Relaxed structures: amorphous B46Si28H20N6 at 1.614 g/cm³

A learned potential made each cell by melting and quenching, and DFT then relaxed it at 0 K.

A cell of the glass, at a fixed density (B54H23N7Si33), relaxed in r2SCAN+rVV10:
117
Lattice="11.8851 0 0 0 11.8851 0 0 0 11.8851" pbc="T T T"
B 3.15 0.914 0.198
Si 1.932 3.833 0.288
Si 9.31 10.718 0.511
B 5.004 5.052 0.552
Si 0.577 10.044 0.581
B 10.565 3.095 0.787
Si 1.202 7.589 0.83
B 5.016 3.242 0.882
Si 10.452 8.626 0.906
Si 4.562 9.366 0.94
B 9.519 1.742 1.094
B 11.334 1.284 1.176
B 6.51 4.294 1.186
B 0.389 3.07 1.414
B 3.591 4.249 1.382
B 2.543 9.078 1.396
Si 6.437 7.788 1.493
H 3.51 6.792 1.811
B 9.834 0.259 1.906
H 10.992 5.294 1.929
B 4.168 5.809 1.95
B 5.921 5.884 1.866
Si 2.357 0.517 2.061
B 11.079 4.108 2.132
B 1.871 10.431 2.055
Si 5.946 10.897 2.238
B 9.647 2.93 2.356
B 6.014 3.055 2.354
B 0.665 1.649 2.456
B 8.735 1.368 2.611
B 4.275 3.035 2.552
Si 6.801 1.276 2.711
B 11.375 0.392 2.828
B 6.612 4.658 2.938
Si 0.886 6.728 2.992
Si 7.537 9.24 3.02
Si 0.031 10.364 3.044
B 3.719 4.593 3.137
B 0.417 3.38 3.154
Si 9.954 8.904 3.158
B 5.159 5.609 3.432
B 1.894 9.405 3.429
H 7.695 4.824 3.489
B 9.817 0.534 3.646
H 1.663 8.132 3.636
Si 3.663 1.439 3.673
B 10.537 3.542 3.706
B 5.243 3.885 3.767
Si 1.865 4.67 3.873
B 9.41 2.247 3.985
H 5.211 6.441 4.285
H 2.645 9.636 4.332
Si 5.588 0.247 4.368
Si 10.943 7.142 4.373
H 9.452 11.595 4.43
Si 11.564 1.715 4.522
Si 5.748 9.836 4.481
Si 9.825 5.123 4.695
H 2.843 1.89 4.84
H 8.637 2.511 4.857
H 5.335 3.441 4.873
N 1.538 4.974 5.591
H 0.706 4.488 5.923
H 2.838 6.771 6.079
N 9.038 5.167 6.17
B 1.811 6.184 6.266
B 11.399 7.112 6.403
B 9.466 6.205 6.863
N 0.729 6.765 7.101
H 3.709 10.85 7.19
N 10.225 7.242 7.324
H 4.138 1.653 7.534
H 8.979 10.045 7.74
H 6.354 0.101 7.962
B 3.933 11.187 8.31
B 0.535 6.884 8.542
B 4.017 1.123 8.599
H 1.517 11.567 8.6
H 1.726 2.366 8.682
B 10.785 7.463 8.737
B 5.49 11.85 8.772
H 5.554 9.276 8.886
H 7.726 4.989 8.993
Si 9.206 9.917 9.202
B 2.514 11.882 9.183
H 4.634 7.593 9.274
B 4.998 10.237 9.334
B 2.478 1.799 9.41
H 4.308 3.555 9.413
N 1.613 6.497 9.514
B 2.95 6.578 9.51
N 4.279 6.7 9.633
N 10.034 8.41 9.58
H 2.521 9.35 9.574
B 3.283 10.264 9.693
B 6.932 4.59 9.81
B 4 2.499 9.87
Si 6.865 2.606 9.983
B 5.347 1.241 10.058
Si 10.059 11.819 10.344
B 5.877 11.316 10.439
Si 10.646 5.446 10.459
Si 5.598 5.837 10.614
B 1.951 0.812 10.754
Si 7.527 10.121 10.848
B 3.128 11.483 10.906
Si 8.95 2.027 11.048
Si 9.532 7.431 10.968
B 4.475 10.399 11.038
B 2.749 2.341 11.082
Si 0.975 5.821 11.136
Si 7.172 7.735 11.197
B 9.873 3.872 11.323
Si 0.162 0.263 11.419
B 4.645 0.26 11.372
B 4.485 2.049 11.564
Si 7.908 4.299 11.571

A cell of the glass, at a fixed density (B52H23N7Si32), relaxed in r2SCAN+rVV10:
114
Lattice="11.7632 0 0 0 11.7632 0 0 0 11.7632" pbc="T T T"
Si 8.442 4.353 0.054
Si 1.128 0.043 0.397
N 4.988 5.761 0.807
Si 11.54 9.9 0.773
Si 11.288 3.807 0.92
Si 11.619 6.228 0.905
H 5.069 6.782 0.881
B 9.583 9.598 0.909
H 4.299 10.331 0.988
B 6.124 5.177 1.221
N 9.561 4.002 1.323
N 7.345 4.703 1.44
H 8.791 10.305 1.454
Si 10.006 7.75 1.686
B 2.416 2.489 1.815
Si 0.967 8.104 1.831
H 4.12 0.599 1.965
B 1.273 1.034 2.11
B 0.775 2.83 2.212
B 8.622 4.516 2.29
H 10.358 1.579 2.448
B 3.358 1.089 2.74
H 4.474 3.54 2.743
H 2.195 10.496 2.84
B 11.458 1.665 2.905
B 3.529 2.879 3.074
H 1.975 4.866 3.082
B 1.959 3.676 3.219
H 9.182 6.085 3.304
H 11.481 10.986 3.307
B 2.056 11.608 3.262
B 0.403 0.191 3.495
N 8.822 5.141 3.559
B 0.343 3.042 3.923
H 11.415 3.968 4.233
B 4.035 1.762 4.321
B 3.266 0.226 4.364
B 11.668 1.495 4.6
H 5.19 1.802 4.618
B 2.866 3.057 4.728
H 3.969 11.077 4.676
B 1.495 0.31 4.966
B 8.747 5.052 4.972
B 1.254 2.326 5.427
B 2.802 1.477 5.525
Si 9.964 1.675 5.736
N 8.951 6.153 5.817
Si 8.302 3.383 6.067
Si 3.746 4.237 6.096
Si 9.102 9.605 6.502
Si 1.231 10.807 6.596
Si 6.008 3.766 6.753
H 4.525 9.339 6.921
B 0.733 2.778 7.028
B 8.836 6.687 6.968
H 0.381 0.311 7.141
Si 9.388 0.037 7.225
H 3.713 3.211 7.317
H 10.908 4.896 7.321
B 10.861 2.339 7.449
Si 11.347 9.26 7.358
Si 3.428 1.501 7.462
Si 2.449 5.494 7.633
B 11.409 3.942 7.838
B 0.325 1.206 8.017
B 4.228 9.641 8.035
Si 1.213 7.504 8.058
B 2.518 10.477 8.138
B 1.319 3.927 8.174
N 8.657 7.044 8.304
B 1.82 2.276 8.409
Si 8.52 3.522 8.426
B 3.907 11.525 8.423
H 6.317 11.452 8.432
B 10.339 1.205 8.605
Si 8.643 8.778 8.619
Si 5.906 5.114 8.741
B 2.646 8.819 8.767
H 6.645 8.689 8.919
B 5.369 10.89 8.914
Si 6.218 2.799 8.967
B 10.32 2.955 9.091
Si 8.052 5.64 9.193
Si 3.978 6.18 9.279
B 4.108 8.201 9.345
B 5.571 9.199 9.299
B 1.354 1.06 9.454
B 2.476 11.578 9.487
B 11.465 0.362 9.565
B 0.245 4.158 9.565
Si 11.557 10.119 9.597
B 1.808 10.011 9.701
Si 0.44 6.191 9.975
B 1.381 2.733 10.177
B 10.43 1.562 10.326
B 4.247 11.622 10.254
Si 4.576 1.857 10.413
B 2.977 8.924 10.644
B 5.6 10.364 10.593
Si 9.698 9.104 10.741
B 11.43 3.023 10.762
N 8.772 5.704 10.804
B 4.865 8.821 10.828
B 0.318 1.325 10.85
Si 10.138 6.821 10.933
H 9.489 1.267 11
H 7.908 3.225 11.051
H 6.612 10.663 11.145
B 2.612 10.839 11.072
Si 3.51 5.435 11.512
Si 2.891 3.117 11.597
Si 2.041 7.306 11.605
H 5.4 8.057 11.569
B 4.103 10.249 11.579

A cell of the glass, at a fixed density (B55H24N7Si33), relaxed in r2SCAN+rVV10:
119
Lattice="11.9137 0 0 0 11.9137 0 0 0 11.9137" pbc="T T T"
H 11.539 0.781 0.017
Si 10.446 5.729 0.308
B 0.531 6.018 0.428
B 1.338 7.647 0.379
Si 10.186 8.046 0.369
H 10.935 2.541 0.88
B 3.074 4.745 0.854
B 3.886 6.35 0.874
H 3.687 3.733 1.018
H 5.064 6.441 1.005
B 1.43 4.96 1.503
B 2.713 7.58 1.541
H 7.601 5.562 1.651
B 1.209 6.707 1.915
H 0.87 4.103 2.095
Si 8.986 5.667 2.197
B 2.785 5.867 2.2
Si 9.674 7.844 2.63
H 6.044 7.433 2.87
Si 3.01 9.077 2.941
Si 1.453 10.839 3.241
Si 11.862 7.227 3.392
H 0.138 3.449 3.791
H 6.413 10.278 3.883
B 5.771 7.732 3.99
Si 3.193 5.537 4.153
H 5.194 0.336 4.374
Si 8.824 4.887 4.431
B 4.342 8.746 4.383
Si 0.535 9.15 4.637
B 5.971 9.417 4.578
B 0.159 4.111 4.774
Si 8.976 8.124 4.848
B 11.801 5.895 4.911
B 4.372 7.022 4.866
B 1.519 5.192 5.236
B 7.007 8.124 5.203
Si 4.534 3.867 5.315
Si 1.707 11.904 5.251
Si 6.736 4.761 5.41
B 10.506 4.767 5.402
B 6.053 6.649 5.382
B 4.765 0.464 5.486
B 9.756 6.437 5.761
B 4.74 9.767 5.851
Si 2.394 2.055 6.04
B 3.745 8.259 5.988
Si 10.506 9.653 5.954
H 9.405 0.417 6.133
B 4.398 1.993 6.15
B 1.248 3.669 6.138
N 4.393 11.205 6.24
B 0.918 6.429 6.328
B 6.375 9.321 6.312
Si 1.8 8.24 6.396
Si 11.192 3.366 6.572
B 4.773 6.933 6.597
B 11.119 5.875 6.766
B 6.406 7.631 6.791
H 7.068 10.155 6.784
Si 0.071 11.432 6.918
B 1.92 5.088 6.997
B 9.921 11.645 6.982
B 5.002 8.597 7.187
B 4.815 3.116 7.441
Si 3.876 5.279 7.464
B 9.795 6.646 7.549
Si 6.741 3.813 7.556
H 7.15 7.272 7.63
B 3.542 1.693 7.728
H 7.797 2.766 7.75
B 0.799 4.022 7.835
Si 10.795 1.535 7.916
B 0.612 5.793 7.867
Si 4.067 11.634 7.928
Si 10.366 8.578 8.048
H 7.68 0.654 8.238
B 8.924 10.879 8.183
H 4.76 8.901 8.312
B 1.634 8.964 8.286
B 0.833 10.485 8.507
B 10.995 5.866 8.576
N 7.811 11.644 8.629
N 9.019 9.512 8.659
B 2.585 10.485 8.73
N 7.034 5.033 8.798
B 0.48 2.808 8.932
H 2.781 9.112 8.929
Si 8.454 6.074 8.973
N 5.394 11.782 9.13
Si 2.008 1.518 9.214
B 0.067 9.047 9.234
B 6.664 11.021 9.213
Si 0.906 7.231 9.331
B 7.975 8.915 9.458
Si 4.123 2.517 9.575
B 1.577 11.493 9.697
Si 4.23 4.844 9.777
N 6.829 9.724 9.78
B 6.184 5.159 9.913
N 8.08 7.53 9.904
B 5.423 1.01 9.965
Si 10.608 2.607 10.054
Si 10.052 4.893 10.1
H 2.639 10.781 10.07
H 6.02 9.274 10.185
B 0.106 10.71 10.17
H 10.956 11.259 10.183
H 7.418 7.298 10.641
H 6.273 1.113 10.807
Si 0.944 3.042 10.942
H 6.605 5.62 10.946
B 1.632 6.478 11.005
H 3.531 8.278 11.026
B 3.174 5.673 11.263
Si 0.14 9.111 11.378
B 1.67 4.824 11.655
B 2.997 7.425 11.674
B 11.427 1.968 11.853

A cell of the glass, at a fixed density (B54H23N7Si33), relaxed in r2SCAN+rVV10:
117
Lattice="11.8851 0 0 0 11.8851 0 0 0 11.8851" pbc="T T T"
Si 3.938 2.987 0.392
Si 3.964 8.392 0.521
B 2.047 4.135 0.832
Si 11.046 5.868 0.807
B 4.066 11.685 0.822
B 2.833 5.813 0.972
H 0.942 10.037 0.979
B 2.307 0.315 1.127
Si 7.144 1.332 1.387
B 3.688 1.343 1.532
B 5.869 5.539 1.497
B 3.492 10.067 1.53
Si 7.08 10.773 1.508
Si 1.114 6.543 1.689
Si 5.755 7.519 1.665
B 1.689 10.579 1.733
B 3.321 4.348 1.785
Si 7.725 4.889 1.801
B 5.237 0.666 1.943
Si 9.222 6.734 1.89
H 10.389 3.062 2.007
B 5.001 4.125 2.035
B 5.056 10.807 1.994
B 4.239 5.732 2.148
Si 7.827 8.586 2.138
H 0.129 0.666 2.266
B 1.189 0.2 2.535
Si 1.727 3.355 2.808
B 2.546 9.585 2.941
H 7.683 11.222 2.922
B 2.495 1.407 2.977
B 8.222 1.942 3.024
B 9.77 2.873 3.019
B 4.289 1.387 3.238
B 8.231 3.691 3.332
B 4.189 10.057 3.326
H 10.214 0.303 3.37
B 1.226 10.592 3.439
Si 1.867 7.722 3.512
B 5.055 11.678 3.545
B 9.674 1.273 3.808
Si 5.268 3.063 3.798
Si 5.238 8.414 3.845
H 0.212 10.094 3.842
Si 9.964 6.145 4.048
Si 3.972 6.419 4.028
B 1.782 0.162 4.263
B 7.174 2.655 4.282
B 9.641 4.139 4.292
Si 2.069 5.014 4.322
B 3.546 0.342 4.419
B 2.757 10.563 4.394
Si 6.943 11.377 4.355
Si 7.435 8.975 4.49
B 8.073 1.14 4.603
B 10.556 2.637 4.579
H 11.744 2.645 4.685
Si 0.091 7.062 4.884
B 8.062 3.955 5.095
H 11.843 0.025 5.216
N 0.867 0.427 5.462
H 3.813 0.653 5.526
N 0.973 5.608 5.537
H 2.772 10.036 5.469
B 9.519 1.545 5.553
Si 4.756 4.7 5.576
Si 8.587 7.24 5.686
H 2.529 2.403 5.778
B 7.972 2.368 5.874
B 9.518 3.294 5.86
Si 7.089 5.379 6.116
H 9.963 0.784 6.36
H 5.326 1.824 6.744
Si 10.768 7.59 6.824
H 7.388 2.211 6.896
B 2.853 2.574 6.911
H 9.962 3.751 6.88
Si 0.688 0.924 7.052
Si 0.739 5.201 7.142
B 3.871 3.914 7.323
B 4.508 2.234 7.498
H 3.057 0.048 7.643
H 7.12 5.128 7.591
N 11.399 6.185 7.795
B 2.113 3.917 7.875
N 11.223 9.008 7.852
B 3.172 1.178 8.044
N 11.637 11.687 7.997
B 1.718 2.206 8.196
B 11.595 10.295 8.153
H 4.315 6.791 8.598
B 4.811 3.381 8.806
B 3.389 4.463 8.998
B 4.394 1.692 9.213
B 11.68 8.907 9.249
B 11.53 0.468 9.333
H 9.345 6.556 9.28
H 10.951 1.5 9.444
B 4.089 6.014 9.496
Si 10.789 6.24 9.478
B 2.027 3.369 9.564
B 5.162 4.764 9.635
H 5.197 0.947 9.678
B 2.627 1.669 9.682
N 11.601 7.764 10.034
B 3.658 3.022 10.138
B 0.602 10.326 10.17
N 0.351 11.692 10.395
H 1.42 9.692 10.766
B 11.53 5.134 10.935
Si 3.108 6.717 11.057
Si 0.795 6.884 11.114
Si 0.856 3.532 11.181
Si 1.443 1.028 11.258
H 4.345 11.629 11.546
Si 8.012 3.034 11.814
Si 6.036 4.283 11.834

A cell of the glass, at a fixed density (B55H24N7Si33), relaxed in r2SCAN+rVV10:
119
Lattice="11.9137 0 0 0 11.9137 0 0 0 11.9137" pbc="T T T"
H 1.919 4.753 0.042
N 7.307 5.381 0.203
N 9.264 9.962 0.319
Si 9.597 8.276 0.452
Si 8.464 2.291 0.718
B 0.593 2.824 0.68
B 3.563 3.132 0.737
B 7.114 6.639 0.893
N 8.083 7.69 1.056
B 0.729 1.11 1.234
H 7.65 11.416 1.173
B 2.31 0.482 1.343
H 4.115 4.023 1.304
B 8.197 10.348 1.273
B 3.69 1.488 1.385
Si 1.5 8.932 1.502
B 2.116 2.459 1.608
Si 11.213 4.225 1.621
B 7.417 8.881 1.645
B 5.667 7.204 1.692
N 4.382 6.743 1.905
Si 2.796 6.874 2.022
Si 11.348 8.029 1.996
N 6.112 8.569 2.175
H 4.42 1.25 2.298
B 5.171 9.497 2.542
Si 2.682 10.796 2.576
Si 9.375 3.187 2.664
N 1.826 5.626 2.745
N 4.256 10.341 2.833
Si 11.493 0.091 2.863
Si 1.485 3.861 3.008
Si 0.102 6.054 2.963
H 8.547 4.24 3.317
Si 9.392 10.858 3.301
Si 10.927 2.11 4.037
Si 10.722 8.933 4.023
Si 1.192 11.026 4.37
H 2.475 7.939 4.521
B 0.484 3.279 4.706
H 7.804 2.41 4.891
Si 8.979 7.649 5.149
Si 11.335 6.695 5.218
B 0.376 9.41 5.216
Si 10.358 11.873 5.212
H 1.265 2.635 5.379
B 2.108 8.68 5.399
H 2.865 9.592 5.613
B 8.14 2.387 6.034
Si 11.214 4.358 5.977
H 7.333 4.653 6.07
B 0.053 10.966 6.112
B 0.705 8.041 6.192
H 7.351 11.887 6.169
B 9.52 1.406 6.442
B 7.909 0.814 6.799
B 7.793 3.844 6.813
B 9.626 3.327 6.869
B 11.551 9.379 6.86
B 1.137 11.84 7.147
H 5.748 2.179 7.175
B 2.098 8.135 7.203
Si 9.678 8.664 7.19
B 6.895 2.301 7.467
B 9.235 0.459 7.892
Si 0.165 5.428 7.926
B 0.099 10.683 7.884
B 10.294 1.872 7.965
B 8.762 4.431 8.131
H 8.851 5.693 8.063
H 4.073 6.842 8.159
B 0.804 8.848 8.164
B 1.326 6.978 8.316
Si 0.092 0.96 8.421
Si 10.188 6.742 8.424
B 3.106 7.47 8.45
B 2.696 9.216 8.366
B 7.649 0.891 8.547
B 7.157 3.899 8.47
Si 2.407 11.141 8.492
Si 9.994 10.611 8.623
H 6.227 4.608 8.69
H 2.268 2.711 8.777
B 9.957 3.309 8.79
H 7.023 0.009 9.054
B 7.356 2.37 9.29
B 9.099 1.813 9.403
H 4.581 1.246 9.454
B 0.43 7.871 9.545
B 8.433 3.678 9.615
Si 11.547 4.063 9.761
B 2.266 2.275 9.895
B 3.187 8.52 9.85
B 2.012 7.29 10.014
B 1.569 9.031 10.041
B 2.425 0.408 10.219
B 0.912 1.203 10.241
H 6.509 2.061 10.192
B 3.78 1.44 10.319
H 4.017 3.987 10.3
H 4.161 8.774 10.482
Si 10.663 7.361 10.56
B 0.778 2.831 10.822
B 3.53 3.093 10.91
H 2.074 6.481 10.887
Si 10.277 10.733 11.07
Si 9.889 1.129 11.201
Si 0.729 10.161 11.446
Si 8.633 4.387 11.474
Si 10.743 5.295 11.531
B 11.824 1.524 11.647
B 1.311 0.155 11.694
H 5.094 5.223 11.657
B 3.517 0.365 11.792
B 4.483 1.914 11.826
Si 6.311 2.623 11.783
B 6.131 4.665 11.791
B 2.049 3.564 11.882
H 4.106 11.243 11.86
